Relaxed crystal structures

ScPtAl (P-62m), relaxed in r2SCAN:
{"group": "P-62m", "cell": {"a": 6.714, "c": 4.043}, "sites": [["Sc", "3f", 0.413, 0, 0], ["Pt", "1a", 0, 0, 0], ["Pt", "2d", "1/3", "2/3", 0.5], ["Al", "3g", 0.7558, 0, 0.5]]}

Pt2Al (P-62m), relaxed in r2SCAN:
{"group": "P-62m", "cell": {"a": 6.573, "c": 3.622}, "sites": [["Pt", "3f", 0.3948, 0, 0], ["Al", "1a", 0, 0, 0], ["Al", "2d", "1/3", "2/3", 0.5], ["Pt", "3g", 0.7356, 0, 0.5]]}

Pt2Al (P-62m), relaxed in PBE:
{"group": "P-62m", "cell": {"a": 6.627, "c": 3.648}, "sites": [["Pt", "3f", 0.3953, 0, 0], ["Al", "1a", 0, 0, 0], ["Al", "2d", "1/3", "2/3", 0.5], ["Pt", "3g", 0.7355, 0, 0.5]]}

RhBeAl (P-62m), relaxed in r2SCAN:
{"group": "P-62m", "cell": {"a": 5.686, "c": 3.969}, "sites": [["Al", "3f", 0.4504, 0, 0], ["Rh", "1a", 0, 0, 0], ["Rh", "2d", "1/3", "2/3", 0.5], ["Be", "3g", 0.777, 0, 0.5]]}

Sc3Pt3Al2Si (P-62m), relaxed in r2SCAN:
{"group": "P-62m", "cell": {"a": 6.68, "c": 3.925}, "sites": [["Sc", "3f", 0.4194, 0, 0], ["Si", "1a", 0, 0, 0], ["Al", "2d", "1/3", "2/3", 0.5], ["Pt", "3g", 0.7517, 0, 0.5]]}

TiPtAl (P-62m), relaxed in r2SCAN:
{"group": "P-62m", "cell": {"a": 6.533, "c": 3.903}, "sites": [["Ti", "3f", 0.416, 0, 0], ["Pt", "1a", 0, 0, 0], ["Pt", "2d", "1/3", "2/3", 0.5], ["Al", "3g", 0.7482, 0, 0.5]]}

Sc3NiPt2Al3 (P-62m), relaxed in r2SCAN:
{"group": "P-62m", "cell": {"a": 7.017, "c": 3.553}, "sites": [["Sc", "3f", 0.4062, 0, 0], ["Ni", "1a", 0, 0, 0], ["Pt", "2d", "1/3", "2/3", 0.5], ["Al", "3g", 0.7567, 0, 0.5]]}

Sc3Pt4Al2 (P-62m), relaxed in r2SCAN:
{"group": "P-62m", "cell": {"a": 6.613, "c": 4.186}, "sites": [["Sc", "3f", 0.398, 0, 0], ["Pt", "1a", 0, 0, 0], ["Al", "2d", "1/3", "2/3", 0.5], ["Pt", "3g", 0.739, 0, 0.5]]}

Sc3RhPt2Al3 (P-62m), relaxed in r2SCAN:
{"group": "P-62m", "cell": {"a": 7.025, "c": 3.647}, "sites": [["Sc", "3f", 0.4076, 0, 0], ["Rh", "1a", 0, 0, 0], ["Pt", "2d", "1/3", "2/3", 0.5], ["Al", "3g", 0.7488, 0, 0.5]]}
